Relaxed structures from a DFT study of the intrinsic stacking fault on (111) in a random zinc-blende GaAs0.25Sb0.75 alloy

They can include metastable forms and reference structures, such as a clean host or a free molecule. Learned potentials proposed many of the starting structures, and made any amorphous part.

The alloy (18 As, 72 Ga and 54 Sb atoms), relaxed in r2SCAN:
144
Lattice="12.7593 -7.3666 0 0 14.7332 0 -2.1266 1.2278 20.8697" pbc="T T T"
Ga 4.267 9.956 0.346
Ga 2.256 -1.262 0.352
Ga 6.271 -1.268 0.363
Ga 6.367 6.104 0.413
Ga 10.627 6.181 0.434
Ga 0.167 9.931 0.379
Ga 8.348 9.911 0.412
Ga 10.619 -1.196 0.45
Ga -0.024 2.436 0.528
Ga 8.517 2.437 0.462
Ga 4.276 2.27 0.604
Ga 2.155 6.118 0.558
Sb 2.171 -1.146 3.033
As 0.045 2.49 3.03
As 2.134 6.054 3.043
Sb 0.063 9.815 3.03
Sb 4.241 9.826 3.009
Sb 8.501 -4.896 3.058
Sb 6.348 -1.18 3.053
Sb 10.673 -1.244 3.093
As 4.221 2.419 3.124
Sb 8.464 2.427 3.122
Sb 6.313 6.054 3.066
Sb 10.633 6.188 3.057
Ga 2.138 3.653 3.799
Ga 4.126 7.299 3.84
Ga 10.753 -3.751 3.885
Ga 0.017 0.15 3.85
Ga 10.649 3.686 3.906
Ga 0.144 7.291 3.868
Ga 8.441 7.351 3.926
Ga 6.358 -3.647 3.967
Ga 6.246 3.579 4.028
Ga 2.151 11.117 3.956
Ga 8.516 -0.042 4.08
Ga 4.264 0.11 4.067
Sb 10.632 -3.656 6.534
Sb 0.046 0.019 6.489
Sb 2.196 3.63 6.452
As 6.341 3.579 6.536
Sb 10.578 3.649 6.523
Sb 4.247 7.332 6.479
Sb 8.48 7.334 6.546
Sb -0.013 7.356 6.505
Sb 6.36 -3.579 6.595
As 4.333 0.039 6.58
As 8.425 0.007 6.579
Sb 2.159 11.086 6.59
Ga 10.492 1.146 7.329
Ga 8.353 4.805 7.336
Ga 10.645 -6.139 7.415
Ga 2.271 1.152 7.354
Ga 6.383 1.227 7.438
Ga 4.36 4.834 7.351
Ga 0.073 4.879 7.387
Ga 2.13 8.573 7.445
Ga 6.356 8.641 7.368
Ga -0.034 12.278 7.402
Ga 4.241 -2.285 7.506
Ga 8.511 -2.324 7.467
Sb 10.62 -6.095 10.04
As 4.289 -2.363 10.006
As 8.448 -2.397 9.965
Sb 2.217 1.173 9.991
As 6.399 1.171 9.974
Sb 10.545 1.182 9.972
Sb 8.457 4.848 9.985
Sb -0.001 4.912 10.017
Sb 4.287 4.88 10.003
Sb 6.364 8.677 9.988
Sb 0.035 12.298 10.037
Sb 2.16 8.605 10.076
Ga 8.477 -4.737 10.831
Ga 10.504 -1.306 10.806
Ga 6.376 -1.215 10.763
Ga 4.394 2.373 10.83
Ga -0.053 9.796 10.846
Ga 4.27 10.025 10.837
Ga 0.074 2.435 10.875
Ga 8.381 2.367 10.927
Ga 10.594 6.135 10.879
Ga 6.391 6.196 10.879
Ga 2.252 -1.28 10.957
Ga 2.147 6.106 11.013
Sb 6.349 -1.206 13.434
Sb 10.631 -1.213 13.428
As 8.484 2.435 13.43
Sb 8.468 -4.872 13.501
As 2.145 -1.239 13.452
Sb 0.059 2.445 13.506
Sb 4.26 2.437 13.474
As 2.138 6.093 13.504
Sb 6.374 6.124 13.498
Sb 10.624 6.11 13.512
Sb -0.009 9.814 13.473
Sb 4.23 9.877 13.485
Ga 10.642 -3.681 14.34
Ga 4.137 -0.057 14.324
Ga 8.491 0.111 14.275
Ga 6.476 3.598 14.284
Ga 10.521 3.589 14.299
Ga 0.112 7.295 14.268
Ga 4.139 7.325 14.277
Ga 2.098 11.182 14.327
Ga 0.121 14.648 14.312
Ga 2.158 3.767 14.434
Ga 6.357 -3.641 14.5
Ga 8.499 7.388 14.452
Sb 8.492 -0.019 16.906
Sb 6.374 3.72 16.908
Sb 0.027 7.296 16.913
Sb 4.262 7.357 16.91
As 8.48 7.415 16.934
Sb 10.633 -3.706 16.957
Sb 0.019 0.014 16.967
Sb 4.228 -0.012 16.974
As 2.126 3.671 16.955
Sb 10.609 3.708 16.953
As 6.376 11.047 16.989
Sb 2.161 11.08 16.975
Ga 6.452 8.649 17.713
Ga 8.422 -2.517 17.775
Ga 10.642 1.198 17.816
Ga 6.388 1.253 17.786
Ga 0.102 4.815 17.845
Ga 4.142 4.848 17.767
Ga 8.473 5.064 17.776
Ga 10.529 8.532 17.752
Ga 2.126 8.587 17.805
Ga 4.351 -2.499 17.922
Ga 2.126 1.343 17.913
Ga 0.024 12.295 17.933
Sb 8.459 -2.454 20.436
As 4.207 -2.408 20.425
Sb -2.08 1.2 20.412
As 2.137 1.209 20.44
Sb 6.328 1.204 20.419
Sb 4.206 4.834 20.434
Sb 8.54 4.937 20.425
Sb 2.115 8.646 20.45
Sb 6.354 8.642 20.377
As 0.078 12.334 20.424
Sb 0.053 4.844 20.523
Sb -2.08 8.619 20.462

The alloy (18 As, 72 Ga and 54 Sb atoms), relaxed in r2SCAN:
144
Lattice="12.7593 -7.3666 0 0 14.7332 0 0 -2.4555 20.8697" pbc="T T T"
Ga 12.719 -4.925 0.411
Ga 8.357 -4.809 0.442
Ga 8.529 2.434 0.43
Ga 2.17 6.124 0.427
Ga 6.373 6.135 0.393
Ga 0.156 9.922 0.368
Ga 4.285 9.963 0.374
Ga 2.229 -1.269 0.459
Ga 6.292 -1.293 0.513
Ga 10.624 -1.222 0.479
Ga 4.259 2.28 0.546
Ga 10.624 6.182 0.458
As 2.2 -1.2 2.988
As 4.256 2.34 3.037
Sb 6.37 6.107 3.04
Sb 0.033 9.873 3.012
Sb 4.283 9.929 3.048
Sb 8.469 -4.842 3.103
Sb 10.587 -1.258 3.134
As 6.326 -1.241 3.071
Sb 0.029 2.433 3.067
Sb 8.446 2.383 3.076
Sb 2.172 6.099 3.062
Sb 10.657 6.155 3.09
Ga 4.264 -0.041 3.811
Ga 0.154 -0.067 3.874
Ga 2.263 3.575 3.871
Ga 6.242 3.588 3.858
Ga 10.596 3.658 3.915
Ga 0.013 7.376 3.905
Ga 4.273 7.431 3.927
Ga 2.139 11.214 3.868
Ga 8.358 -0.101 4.009
Ga 8.489 7.399 3.962
Ga 10.651 -3.724 4.097
Ga 6.375 -3.54 4.063
Sb 4.319 -0.056 6.462
As 8.461 -0.105 6.525
Sb 0.013 0.03 6.528
Sb 12.701 -0.027 6.522
Sb 6.367 3.635 6.491
Sb 10.616 3.644 6.538
Sb 2.112 3.658 6.508
Sb 2.166 11.08 6.502
As 10.557 -3.673 6.589
As 6.453 -3.631 6.577
Sb 4.281 7.406 6.569
Sb 8.489 7.469 6.591
Ga 12.624 -2.533 7.331
Ga 10.473 1.12 7.334
Ga 4.393 -2.528 7.367
Ga 8.507 -2.452 7.436
Ga 6.484 1.142 7.361
Ga 2.203 1.191 7.408
Ga 4.25 4.894 7.437
Ga 8.484 4.951 7.354
Ga 2.092 8.6 7.396
Ga 0.007 12.285 7.423
Ga 10.644 -6.009 7.462
Ga 6.364 8.77 7.49
As 10.573 -6.078 9.961
Sb 4.34 -2.503 10
As 8.526 -2.509 9.972
Sb 12.673 -2.495 9.974
Sb 2.123 1.231 10.033
Sb 6.411 1.196 10.011
Sb 10.58 1.168 9.983
Sb 8.487 4.993 9.978
Sb 12.741 4.963 10.045
Sb 2.161 8.622 10.032
As 6.412 8.692 9.992
Sb 4.281 4.925 10.07
Ga 12.626 -4.986 10.81
Ga 8.499 -4.897 10.755
Ga 6.522 -1.312 10.834
Ga 2.074 6.121 10.846
Ga 6.392 6.344 10.825
Ga 10.595 6.316 10.828
Ga 10.508 -1.312 10.926
Ga 2.197 -1.248 10.885
Ga 8.517 2.512 10.881
Ga 12.72 2.456 10.877
Ga 4.274 2.425 11.021
Ga 4.378 9.773 10.953
Sb 8.473 -4.894 13.428
Sb 12.757 -4.9 13.433
As 10.616 -1.248 13.429
As 4.276 9.809 13.449
Sb 6.394 -1.253 13.476
Sb 2.187 -1.242 13.515
As 4.268 2.404 13.513
Sb 8.504 2.43 13.5
Sb 12.755 2.426 13.512
Sb 2.123 6.132 13.472
Sb 6.353 6.19 13.475
Sb 10.588 6.174 13.495
Ga 6.264 -3.743 14.328
Ga 10.613 -3.572 14.266
Ga 8.607 -0.095 14.295
Ga 12.654 -0.093 14.301
Ga 0.001 -0.007 14.337
Ga 2.24 3.614 14.265
Ga 6.273 3.64 14.273
Ga 4.228 7.504 14.329
Ga 2.254 10.962 14.316
Ga 4.293 0.071 14.44
Ga 10.626 3.704 14.447
Ga 8.476 7.406 14.493
Sb 10.604 -3.695 16.895
Sb 8.499 0.026 16.922
Sb 2.152 3.624 16.904
Sb 6.398 3.679 16.903
As 10.606 3.734 16.928
Sb 12.751 -7.399 16.951
Sb 6.348 -3.695 16.984
As 4.264 -0.034 16.962
Sb 12.741 0.035 16.956
Sb 4.289 7.417 16.98
As 8.491 7.368 16.982
Sb 2.154 11.061 16.976
Ga 10.537 -6.193 17.747
Ga 8.587 4.976 17.716
Ga 12.752 -2.48 17.8
Ga 8.501 -2.442 17.817
Ga 2.233 1.128 17.794
Ga 6.268 1.172 17.765
Ga 10.597 1.385 17.768
Ga 12.661 4.834 17.751
Ga 4.264 4.921 17.774
Ga 6.481 8.562 17.944
Ga 4.254 -2.365 17.967
Ga 2.153 8.619 17.964
Sb 10.566 -6.131 20.4
Sb 2.174 1.159 20.447
Sb 6.338 1.166 20.428
Sb 10.67 1.265 20.412
Sb 0.025 4.934 20.442
Sb 4.259 4.989 20.409
Sb 8.495 4.977 20.385
Sb 0.046 12.23 20.412
As 4.269 -2.513 20.518
Sb 8.449 -2.503 20.46
As 2.209 8.654 20.465
As 6.344 8.651 20.457

The alloy (18 As, 72 Ga and 54 Sb atoms), relaxed in r2SCAN:
144
Lattice="12.7593 -7.3666 0 0 14.7332 0 2.1266 1.2278 20.8717" pbc="T T T"
Ga 4.271 9.956 0.343
Ga 2.237 13.458 0.313
Ga 12.728 -4.936 0.393
Ga 6.288 -1.273 0.353
Ga 0.142 9.907 0.426
Ga 8.353 9.916 0.404
Ga 10.638 -1.189 0.463
Ga 4.26 2.287 0.547
Ga 2.144 6.125 0.45
Ga 6.367 6.127 0.524
Ga 10.627 6.155 0.469
Ga 8.54 2.438 0.609
Sb 12.778 -4.912 3.044
Sb 6.385 -1.154 3.036
As 4.31 2.453 3.042
As 6.38 6.057 3.021
Sb 4.291 9.82 3.005
Sb 8.459 9.813 3.048
Sb 2.153 13.532 2.975
Sb 10.629 -1.168 3.114
Sb 12.734 2.441 3.099
As 8.479 2.461 3.125
Sb 2.172 6.108 3.094
Sb 10.56 6.079 3.104
Ga 6.386 3.661 3.799
Ga 10.618 -3.666 3.945
Ga 4.251 0.128 3.882
Ga 2.261 3.6 3.885
Ga 4.395 7.296 3.852
Ga 8.357 7.293 3.868
Ga 12.732 7.337 3.902
Ga 2.143 11.062 3.914
Ga 8.502 0.126 4.03
Ga 10.513 3.593 4.028
Ga 6.372 11.114 3.967
Ga 12.796 -0.024 4.094
Sb 4.286 0.015 6.511
Sb 6.443 3.634 6.453
As 10.602 3.58 6.535
Sb 2.131 3.71 6.534
Sb 8.492 7.326 6.499
Sb 12.752 7.328 6.53
Sb 4.241 7.36 6.496
Sb 2.074 11.024 6.529
Sb 10.617 -3.587 6.578
As 8.578 0.043 6.555
As 12.69 0.018 6.587
Sb 6.398 11.085 6.598
Ga 6.519 1.153 7.349
Ga 12.608 4.807 7.34
Ga 1.994 8.52 7.336
Ga 10.618 8.632 7.35
Ga 2.134 1.233 7.431
Ga 10.632 1.226 7.429
Ga 8.612 4.826 7.353
Ga 4.323 4.886 7.39
Ga 4.213 12.279 7.424
Ga 8.493 -2.284 7.485
Ga 12.764 -2.324 7.458
Ga 6.375 8.574 7.455
As 8.539 -2.364 9.991
As 12.697 -2.397 9.959
Sb 6.465 1.174 9.988
As 10.647 1.168 9.967
Sb 4.247 4.915 10.021
Sb 8.535 4.875 10.003
Sb 12.706 4.851 9.986
Sb 2.038 8.553 9.977
Sb 10.616 8.674 9.974
Sb 2.11 1.278 10.052
Sb 6.405 8.605 10.083
Sb 4.283 12.301 10.053
Ga 12.723 -4.736 10.83
Ga 10.625 -1.218 10.756
Ga 8.646 2.369 10.828
Ga 1.993 6.062 10.808
Ga 8.522 10.024 10.828
Ga 4.329 2.438 10.883
Ga 12.629 2.369 10.921
Ga 10.639 6.195 10.873
Ga 4.196 9.8 10.856
Ga 2.082 13.508 10.886
Ga 6.508 -1.279 10.957
Ga 6.399 6.106 11.017
Sb 10.606 -1.212 13.43
As 12.739 2.439 13.426
Sb 2.129 6.157 13.432
Sb 12.722 -4.876 13.499
As 6.411 -1.238 13.455
Sb 4.324 2.448 13.517
Sb 8.522 2.433 13.471
As 6.397 6.093 13.508
Sb 10.63 6.121 13.491
Sb 4.246 9.819 13.478
Sb 8.487 9.874 13.48
Sb 2.12 13.483 13.516
Ga 4.383 -0.087 14.314
Ga 8.402 -0.056 14.332
Ga 12.741 0.115 14.266
Ga 10.731 3.599 14.284
Ga 2.135 3.683 14.334
Ga 4.371 7.3 14.267
Ga 8.4 7.322 14.276
Ga 2.014 10.963 14.295
Ga 6.356 11.183 14.327
Ga 6.43 3.769 14.443
Ga 10.612 -3.648 14.501
Ga 12.747 7.384 14.454
Sb 12.733 -0.009 16.896
Sb 2.118 3.655 16.948
Sb 10.623 3.723 16.913
Sb 4.286 7.307 16.907
Sb 8.524 7.352 16.912
As 12.72 7.403 16.937
Sb 2.095 11.082 16.947
As 10.626 -3.694 16.991
Sb 4.274 0.005 16.968
Sb 8.491 -0.007 16.985
As 6.405 3.673 16.964
Sb 6.412 11.081 16.977
Ga 2.012 1.15 17.729
Ga 10.703 8.642 17.737
Ga 12.665 -2.505 17.755
Ga 10.644 1.27 17.816
Ga 4.36 4.814 17.796
Ga 8.414 4.859 17.815
Ga 12.717 5.053 17.796
Ga 2.127 8.572 17.788
Ga 6.399 8.587 17.804
Ga 8.606 -2.499 17.917
Ga 6.38 1.339 17.914
Ga 4.27 12.283 17.944
As 8.463 -2.411 20.414
Sb 12.698 -2.434 20.41
Sb 2.151 1.174 20.379
As 6.391 1.2 20.436
Sb 4.303 4.849 20.45
Sb 2.159 8.629 20.428
Sb 6.391 8.647 20.447
Sb 10.609 8.632 20.413
As 4.313 12.31 20.441
Sb 10.594 1.23 20.459
Sb 8.495 4.851 20.503
Sb 12.783 4.92 20.454

The alloy (18 As, 72 Ga and 54 Sb atoms), relaxed in r2SCAN:
144
Lattice="12.7593 -7.3666 0 0 14.7332 0 0 -2.4555 20.8695" pbc="T T T"
Ga 4.281 -2.457 0.281
Ga 10.681 -6.148 0.432
Ga 8.37 -2.536 0.45
Ga 12.737 -2.479 0.405
Ga 10.568 1.212 0.402
Ga 8.5 4.939 0.383
Ga 2.139 8.743 0.367
Ga 6.385 8.759 0.382
Ga 0.144 12.216 0.378
Ga 2.253 1.142 0.492
Ga 6.262 1.153 0.534
Ga 4.259 4.953 0.559
Sb 4.301 -2.421 2.98
As 2.221 1.244 3.001
As 6.313 1.237 3.047
As 4.256 4.848 3.044
Sb 8.449 4.906 3.024
Sb 2.153 8.568 3.011
Sb 6.374 8.605 3.047
Sb 0.058 12.308 3.021
Sb 10.693 -6.117 3.079
Sb 8.46 -2.45 3.127
Sb 10.553 1.226 3.053
Sb 0.02 4.854 3.057
Ga 4.259 0.093 3.826
Ga 2.239 3.608 3.813
Ga 6.272 3.609 3.812
Ga 12.74 -0.01 3.88
Ga 0.18 0.092 3.873
Ga 10.636 3.719 3.891
Ga 4.272 7.206 3.875
Ga 8.525 7.379 3.939
Ga 2.182 11.046 3.904
Ga 8.341 0.061 4.001
Ga 6.358 -3.697 4.105
Ga 10.619 -3.669 4.086
As 8.463 -0.067 6.531
Sb 4.325 -0.042 6.484
Sb 12.688 -0.034 6.516
Sb 0.017 0.065 6.535
Sb 6.382 3.638 6.471
Sb 2.102 3.658 6.481
Sb 10.62 3.664 6.53
Sb 4.278 7.36 6.543
Sb 2.179 11.039 6.536
As 6.445 -3.669 6.611
As 10.549 -3.657 6.594
Sb 8.498 7.471 6.586
Ga 12.622 -2.533 7.34
Ga 10.478 1.14 7.345
Ga 4.394 -2.531 7.374
Ga 8.5 -2.44 7.425
Ga 2.209 1.206 7.426
Ga 6.487 1.159 7.383
Ga 4.25 4.867 7.432
Ga 8.488 4.958 7.365
Ga 2.095 8.558 7.406
Ga 0.018 12.296 7.399
Ga 10.64 -5.996 7.474
Ga 6.355 8.733 7.499
As 10.57 -6.074 9.97
Sb 4.341 -2.505 10.008
As 8.518 -2.503 9.965
Sb 12.67 -2.497 9.982
Sb 2.122 1.239 10.049
Sb 6.414 1.202 10.029
Sb 10.584 1.174 9.991
Sb 8.491 4.992 9.987
Sb 12.748 4.968 10.027
Sb 2.164 8.599 10.038
As 6.406 8.673 9.998
Sb 4.281 4.91 10.065
Ga 12.622 -4.982 10.825
Ga 8.492 -4.895 10.75
Ga 6.521 -1.308 10.842
Ga 6.389 6.331 10.832
Ga 10.603 6.316 10.827
Ga 10.502 -1.31 10.925
Ga 2.197 -1.244 10.888
Ga 8.522 2.516 10.896
Ga 12.729 2.462 10.867
Ga 2.078 6.104 10.855
Ga 4.275 2.426 11.036
Ga 4.376 9.765 10.955
Sb 8.468 -4.886 13.424
Sb 12.754 -4.889 13.448
As 10.605 -1.243 13.43
Sb 2.187 -1.236 13.52
Sb 6.391 -1.247 13.485
As 4.268 2.413 13.525
Sb 8.508 2.44 13.515
Sb 2.123 6.13 13.478
Sb 6.352 6.187 13.479
Sb 10.6 6.178 13.494
Sb -0.001 9.801 13.503
As 4.274 9.807 13.452
Ga 6.26 -3.742 14.33
Ga 10.604 -3.566 14.277
Ga 8.601 -0.087 14.308
Ga 12.649 -0.09 14.282
Ga 0.007 0.003 14.349
Ga 2.24 3.617 14.283
Ga 6.273 3.641 14.289
Ga 4.228 7.497 14.336
Ga 2.254 10.964 14.319
Ga 4.291 0.082 14.444
Ga 10.636 3.708 14.455
Ga 8.482 7.406 14.475
Sb 10.588 -3.695 16.909
Sb 8.492 0.029 16.938
Sb 12.732 0.025 16.933
Sb 2.15 3.626 16.924
Sb 6.403 3.674 16.92
As 10.621 3.731 16.938
Sb 12.756 -7.39 16.965
Sb 6.338 -3.705 16.983
As 4.26 -0.018 16.963
Sb 4.289 7.392 16.988
As 8.5 7.357 16.96
Sb 2.157 11.053 16.977
Ga 10.53 -6.198 17.747
Ga 8.599 4.971 17.713
Ga 12.741 -2.477 17.796
Ga 8.478 -2.439 17.821
Ga 2.234 1.139 17.817
Ga 6.262 1.176 17.791
Ga 10.605 1.376 17.767
Ga 12.676 4.844 17.755
Ga 4.269 4.899 17.809
Ga 4.25 -2.343 17.939
Ga 6.493 8.537 17.909
Ga 2.142 8.596 17.931
Sb 10.564 -6.143 20.387
Sb 6.334 1.183 20.448
Sb 10.671 1.252 20.396
Sb 0.008 4.938 20.421
Sb 4.266 4.966 20.44
Sb 8.509 4.974 20.364
As 2.189 8.628 20.408
As 6.358 8.623 20.395
Sb 0.069 12.246 20.403
As 4.264 -2.481 20.458
Sb 8.411 -2.502 20.452
Sb 2.178 1.185 20.464

The alloy (18 As, 72 Ga and 54 Sb atoms), relaxed in r2SCAN:
144
Lattice="12.7593 -7.3666 0 0 14.7332 0 2.1266 1.2278 20.8717" pbc="T T T"
Ga 4.262 12.283 0.254
Ga 8.368 -2.516 0.399
Ga 12.754 -2.45 0.401
Ga 8.517 4.917 0.398
Ga 10.683 8.579 0.408
Ga 2.121 8.736 0.398
Ga 6.385 8.746 0.351
Ga 0.125 12.203 0.399
Ga 2.251 1.147 0.492
Ga 6.264 1.152 0.541
Ga 10.586 1.214 0.455
Ga 4.262 4.947 0.559
Sb 4.272 12.33 2.936
As 2.219 1.251 3.002
As 4.258 4.837 3.043
Sb 8.476 4.868 3.045
Sb 6.372 8.579 3.002
Sb 10.699 8.607 3.045
Sb 12.809 -2.465 3.054
Sb 8.46 -2.417 3.056
As 6.322 1.234 3.057
Sb 10.584 1.227 3.129
Sb 12.788 4.914 3.052
Sb 2.117 8.556 3.055
Ga 4.257 0.1 3.821
Ga 2.234 3.616 3.828
Ga 6.277 3.605 3.819
Ga 4.26 7.199 3.849
Ga 10.629 -3.641 3.934
Ga 8.531 7.356 3.89
Ga 12.942 7.441 3.851
Ga 2.183 11.048 3.906
Ga 6.348 11.044 3.944
Ga 8.361 0.07 4.022
Ga 12.73 -0.019 4.076
Ga 10.633 3.696 4.062
Sb 4.287 0 6.48
Sb 6.437 3.617 6.479
Sb 2.126 3.713 6.507
Sb 4.212 7.328 6.504
Sb 8.532 7.34 6.523
Sb 12.777 7.353 6.503
Sb 2.079 11.014 6.535
Sb 10.613 -3.57 6.582
As 8.552 0.032 6.559
As 12.677 0.015 6.587
As 10.631 3.611 6.568
Sb 6.385 11.072 6.588
Ga 6.503 1.138 7.369
Ga 2.151 1.239 7.422
Ga 10.624 1.23 7.416
Ga 8.617 4.832 7.358
Ga 12.637 4.837 7.356
Ga 4.315 4.865 7.413
Ga 1.982 8.513 7.352
Ga 6.368 8.558 7.428
Ga 10.649 8.652 7.37
Ga 4.211 12.275 7.429
Ga 8.477 -2.29 7.491
Ga 12.765 -2.323 7.464
As 8.535 -2.368 9.994
As 12.699 -2.394 9.964
Sb 6.46 1.168 10.004
As 10.64 1.172 9.958
Sb 2.121 1.285 10.044
Sb 4.241 4.911 10.04
Sb 8.536 4.878 10.011
Sb 12.718 4.866 10
Sb 2.033 8.552 9.989
Sb 10.634 8.68 9.991
Sb 6.404 8.597 10.062
Sb 4.287 12.301 10.056
Ga 12.737 -4.73 10.839
Ga 10.621 -1.215 10.751
Ga 8.641 2.369 10.83
Ga 1.988 6.063 10.825
Ga 4.201 9.795 10.849
Ga 8.519 10.017 10.819
Ga 4.328 2.435 10.899
Ga 12.622 2.373 10.919
Ga 10.641 6.198 10.887
Ga 2.093 13.518 10.892
Ga 6.507 -1.285 10.968
Ga 6.396 6.106 11.021
Sb 10.595 -1.209 13.426
As 12.726 2.438 13.424
Sb 2.117 6.153 13.448
Sb 12.727 -4.876 13.504
As 6.404 -1.246 13.463
Sb 4.314 2.442 13.528
Sb 8.512 2.432 13.475
As 6.389 6.093 13.513
Sb 10.627 6.122 13.508
Sb 4.247 9.812 13.472
Sb 8.478 9.868 13.473
Sb 2.125 13.484 13.52
Ga 4.385 -0.089 14.33
Ga 8.392 -0.057 14.337
Ga 12.729 0.116 14.274
Ga 10.722 3.597 14.296
Ga 4.362 7.299 14.276
Ga 8.393 7.324 14.284
Ga 2.013 10.956 14.275
Ga 6.353 11.176 14.337
Ga 2.135 3.682 14.356
Ga 6.418 3.767 14.442
Ga 10.608 -3.648 14.482
Ga 12.757 7.387 14.46
Sb 12.715 -0.006 16.906
Sb 10.617 3.724 16.925
Sb 4.274 7.314 16.918
Sb 8.523 7.365 16.919
As 12.75 7.413 16.943
Sb 2.101 11.08 16.923
As 10.631 -3.691 16.969
Sb 4.291 0.003 16.986
Sb 8.475 -0.01 16.991
Sb 2.127 3.659 16.971
As 6.391 3.676 16.962
Sb 6.414 11.079 16.989
Ga 10.725 8.649 17.712
Ga 12.664 -2.509 17.752
Ga 2.049 1.157 17.76
Ga 10.616 1.265 17.822
Ga 4.362 4.827 17.816
Ga 8.392 4.867 17.795
Ga 12.733 5.055 17.763
Ga 2.105 8.582 17.786
Ga 6.386 8.587 17.814
Ga 8.619 -2.509 17.906
Ga 6.382 1.352 17.937
Ga 4.263 12.276 17.939
Sb 12.704 -2.454 20.391
As 8.476 -2.428 20.385
Sb 2.201 1.182 20.409
Sb 12.8 4.919 20.395
Sb 2.131 8.634 20.412
Sb 6.376 8.647 20.447
Sb 10.638 8.637 20.361
As 4.299 12.302 20.419
As 6.391 1.212 20.452
Sb 10.552 1.207 20.454
Sb 4.305 4.87 20.462
Sb 8.467 4.866 20.456

The alloy (18 As, 72 Ga and 54 Sb atoms), relaxed in r2SCAN:
144
Lattice="12.7593 -7.3666 0 0 14.7332 0 -2.1266 1.2278 20.8681" pbc="T T T"
Ga 4.264 -2.431 0.277
Ga 10.683 -6.165 0.404
Ga 8.369 -2.517 0.403
Ga 10.57 1.206 0.411
Ga 0.001 4.895 0.372
Ga 8.486 4.917 0.4
Ga 2.142 8.75 0.37
Ga 6.387 8.751 0.36
Ga 0.146 12.207 0.377
Ga 2.27 1.132 0.526
Ga 6.248 1.158 0.593
Ga 4.279 4.938 0.584
Sb 10.697 -6.133 3.04
Sb 4.264 -2.377 2.976
As 2.253 1.226 3.048
Sb 0.055 4.871 3.013
Sb 8.431 4.875 3.047
Sb 2.148 8.584 3.015
Sb 6.376 8.589 3.012
Sb 0.068 12.292 3.019
Sb 8.456 -2.415 3.058
As 6.292 1.244 3.136
Sb 10.552 1.219 3.065
As 4.28 4.826 3.077
Ga 0.185 0.079 3.846
Ga 2.246 3.601 3.813
Ga 4.262 7.201 3.839
Ga 10.629 -3.648 3.922
Ga 10.641 3.717 3.886
Ga -0.016 7.356 3.892
Ga 8.531 7.358 3.903
Ga 2.193 11.051 3.947
Ga 6.336 11.061 3.949
Ga 4.272 0.085 4.006
Ga 8.331 0.072 4.027
Ga 6.276 3.6 3.978
Sb 0.069 0.006 6.496
Sb 2.215 3.616 6.476
As 6.351 3.584 6.518
Sb 10.572 3.66 6.52
Sb 4.274 7.309 6.489
Sb 8.49 7.338 6.539
Sb -0.051 7.364 6.533
Sb 6.35 -3.582 6.592
Sb 10.605 -3.623 6.568
As 4.33 0.029 6.553
As 8.39 0.035 6.559
Sb 2.166 11.076 6.591
Ga 10.457 1.161 7.344
Ga 8.352 4.812 7.345
Ga 10.654 -6.132 7.398
Ga 2.283 1.139 7.374
Ga 6.365 1.236 7.433
Ga 4.375 4.822 7.375
Ga 0.076 4.879 7.39
Ga 2.133 8.558 7.425
Ga 6.366 8.642 7.38
Ga -0.031 12.269 7.41
Ga 4.238 -2.285 7.509
Ga 8.482 -2.297 7.477
Sb 10.625 -6.089 10.026
As 4.285 -2.363 10.007
As 8.434 -2.382 9.972
Sb 2.219 1.17 10.007
As 6.386 1.177 9.972
Sb 10.526 1.189 9.984
Sb -0.004 4.915 10.023
Sb 4.292 4.878 10.022
Sb 8.454 4.853 9.992
Sb 6.368 8.678 9.997
Sb 0.035 12.294 10.041
Sb 2.158 8.596 10.061
Ga 8.482 -4.73 10.825
Ga 10.497 -1.302 10.815
Ga 6.365 -1.207 10.77
Ga 4.393 2.372 10.845
Ga -0.053 9.789 10.839
Ga 4.264 10.021 10.831
Ga 0.075 2.436 10.878
Ga 8.366 2.373 10.935
Ga 10.597 6.143 10.874
Ga 6.395 6.198 10.896
Ga 2.251 -1.285 10.965
Ga 2.147 6.105 11.019
Sb 6.344 -1.206 13.439
Sb 10.628 -1.211 13.442
As 8.478 2.437 13.436
Sb 8.478 -4.874 13.496
Sb 0.065 2.443 13.511
Sb 4.267 2.432 13.486
As 2.141 6.092 13.511
Sb 6.383 6.122 13.514
Sb 10.634 6.115 13.507
Sb -0.005 9.808 13.466
Sb 4.227 9.867 13.479
As 2.15 13.484 13.459
Ga 10.646 -3.683 14.348
Ga 4.133 -0.06 14.336
Ga 8.479 0.116 14.284
Ga 6.474 3.598 14.306
Ga 10.523 3.592 14.28
Ga 0.113 7.296 14.276
Ga 4.144 7.32 14.284
Ga 2.099 11.172 14.334
Ga 0.132 14.647 14.319
Ga 2.166 3.764 14.434
Ga 6.356 -3.649 14.482
Ga 8.512 7.39 14.457
Sb 8.455 -0.003 16.917
Sb 6.363 3.724 16.933
Sb 10.602 3.717 16.929
Sb 0.018 7.308 16.919
Sb 4.268 7.358 16.918
As 8.497 7.419 16.941
Sb 10.631 -3.702 16.964
Sb 0.034 0.01 16.976
Sb 4.209 -0.016 16.987
As 2.132 3.671 16.953
As 6.369 11.04 16.967
Sb 2.157 11.072 16.986
Ga 8.403 -2.513 17.745
Ga 6.469 8.648 17.709
Ga 10.614 1.215 17.788
Ga 6.344 1.262 17.821
Ga 0.112 4.821 17.822
Ga 4.132 4.858 17.789
Ga 8.476 5.065 17.773
Ga 10.556 8.532 17.757
Ga 2.134 8.578 17.813
Ga 4.356 -2.51 17.911
Ga 2.127 1.352 17.936
Ga 0.015 12.283 17.924
Sb 8.445 -2.463 20.381
As 4.218 -2.424 20.395
Sb -2.04 1.191 20.406
Sb 10.646 1.265 20.41
Sb 8.542 4.931 20.405
Sb 2.135 8.635 20.446
Sb 6.381 8.636 20.357
As 0.064 12.313 20.399
As 2.145 1.216 20.458
Sb 6.271 1.205 20.453
Sb 0.07 4.856 20.473
Sb 4.206 4.851 20.451
